Relaxed structures: Fm-3m Cu(111) on P63/mmc Ti(0001)

9 cells of Cu(111) on 7 of Ti(0001), with [1-10] along [5-4-10]; the film is strained by +2.4% and +2.4% in the plane and −1.6% along its normal. The learned potential PET-MAD placed the film on the substrate, for up to three pairs of terminations. DFT then relaxed up to 6 Å on each side of the interface, with the rest of the substrate held and the rest of the film rigid, and the same atoms of each slab alone.

The interface (Cu54Ti35), relaxed in r2SCAN+rVV10:
89
Lattice="-1.465 7.6124 0 -5.86 -5.0749 0 0 0 34.56" pbc="T T F"
Ti -5.869 -1.69 6.594
Ti -2.939 -1.69 6.594
Ti -4.404 0.847 6.594
Ti -1.474 0.847 6.594
Ti -5.869 3.385 6.594
Ti -2.939 3.385 6.594
Ti -1.474 5.922 6.594
Ti -5.86 -3.384 8.766
Ti -4.395 -0.847 8.766
Ti -1.465 -0.847 8.766
Ti -5.86 1.691 8.766
Ti -2.93 1.691 8.766
Ti -4.395 4.228 8.766
Ti -1.465 4.228 8.766
Ti -5.86 -1.692 11.125
Ti -2.93 -1.692 11.125
Ti -4.395 0.846 11.125
Ti -1.465 0.846 11.125
Ti -5.86 3.383 11.125
Ti -2.93 3.383 11.125
Ti -1.465 5.921 11.125
Ti -5.861 -3.366 13.442
Ti -2.94 1.689 13.434
Ti -1.456 -0.851 13.45
Ti -4.39 -0.838 13.461
Ti -5.874 1.687 13.479
Ti -4.399 4.225 13.463
Ti -1.469 4.224 13.469
Ti -5.803 -1.708 15.688
Ti -2.924 -1.7 15.681
Ti -4.366 0.895 15.689
Ti -1.471 0.852 15.662
Ti -2.94 3.344 15.686
Ti -5.893 3.406 15.683
Ti -1.522 5.878 15.693
Cu -6.007 -4.005 17.889
Cu -4.154 -2.403 17.863
Cu -2.102 -0.586 17.885
Cu -2.63 1.848 17.872
Cu -4.925 2.695 17.9
Cu -3.165 4.595 17.89
Cu -4.636 0.014 17.967
Cu -6.899 1.147 18.04
Cu -0.869 3.646 17.953
Cu -5.581 -2.589 19.946
Cu -4.59 4.156 19.938
Cu -3.573 -0.961 19.957
Cu -6.063 -0.096 20.011
Cu -1.642 0.779 19.959
Cu -4.099 1.567 19.96
Cu -6.506 2.519 19.994
Cu -2.212 3.295 19.968
Cu -2.616 5.861 19.972
Cu -4.584 -3.721 21.99
Cu -2.624 -2.058 21.987
Cu -5.065 -1.205 21.989
Cu -0.673 -0.352 21.988
Cu -3.115 0.48 21.983
Cu -5.564 1.333 21.992
Cu -1.171 2.186 21.981
Cu -3.627 3.016 21.984
Cu -1.666 4.708 21.992
Cu -6.052 -4.024 24.007
Cu -4.099 -2.332 24.007
Cu -6.54 -1.486 24.007
Cu -2.145 -0.64 24.007
Cu -4.587 0.205 24.007
Cu -7.029 1.051 24.007
Cu -2.634 1.897 24.007
Cu -5.075 2.743 24.007
Cu -3.122 4.435 24.007
Cu -5.569 -2.62 26.01
Cu -3.616 -0.929 26.01
Cu -6.057 -0.083 26.01
Cu -1.662 0.763 26.01
Cu -4.104 1.609 26.01
Cu -6.546 2.455 26.01
Cu -2.151 3.3 26.01
Cu -4.592 4.146 26.01
Cu -2.639 5.838 26.01
Cu -4.592 -3.747 28.002
Cu -2.639 -2.055 28.002
Cu -5.08 -1.209 28.002
Cu -0.685 -0.364 28.002
Cu -3.127 0.482 28.002
Cu -5.569 1.328 28.002
Cu -1.174 2.174 28.002
Cu -3.615 3.02 28.002
Cu -1.662 4.711 28.002

The strained slab of Fm-3m Cu(111) alone (Cu54), relaxed in r2SCAN+rVV10:
54
Lattice="-1.465 7.6124 0 -5.86 -5.0749 0 0 0 23.04" pbc="T T F"
Cu -6.053 -4.027 6.526
Cu -4.1 -2.336 6.526
Cu -6.542 -1.49 6.526
Cu -2.147 -0.644 6.526
Cu -4.588 0.202 6.526
Cu -7.03 1.048 6.526
Cu -2.635 1.893 6.526
Cu -5.077 2.739 6.526
Cu -3.123 4.431 6.526
Cu -5.566 -2.618 8.516
Cu -3.612 -0.926 8.516
Cu -6.054 -0.08 8.516
Cu -1.659 0.766 8.516
Cu -4.101 1.611 8.516
Cu -6.542 2.457 8.516
Cu -2.147 3.303 8.516
Cu -4.589 4.149 8.516
Cu -2.636 5.841 8.516
Cu -4.591 -3.746 10.517
Cu -2.638 -2.054 10.517
Cu -5.079 -1.208 10.517
Cu -0.684 -0.362 10.517
Cu -3.126 0.484 10.517
Cu -5.567 1.329 10.517
Cu -1.172 2.175 10.517
Cu -3.614 3.021 10.517
Cu -1.661 4.713 10.517
Cu -6.056 -4.027 12.519
Cu -4.102 -2.335 12.519
Cu -6.544 -1.49 12.519
Cu -2.149 -0.644 12.519
Cu -4.591 0.202 12.519
Cu -7.032 1.048 12.519
Cu -2.638 1.894 12.519
Cu -5.079 2.74 12.519
Cu -3.126 4.431 12.519
Cu -5.573 -2.624 14.523
Cu -3.619 -0.932 14.523
Cu -6.061 -0.086 14.523
Cu -1.666 0.759 14.523
Cu -4.108 1.605 14.523
Cu -6.549 2.451 14.523
Cu -2.154 3.297 14.523
Cu -4.596 4.143 14.523
Cu -2.643 5.834 14.523
Cu -4.596 -3.75 16.514
Cu -2.642 -2.059 16.514
Cu -5.084 -1.213 16.514
Cu -0.689 -0.367 16.514
Cu -3.131 0.479 16.514
Cu -5.572 1.325 16.514
Cu -1.177 2.17 16.514
Cu -3.619 3.016 16.514
Cu -1.666 4.708 16.514
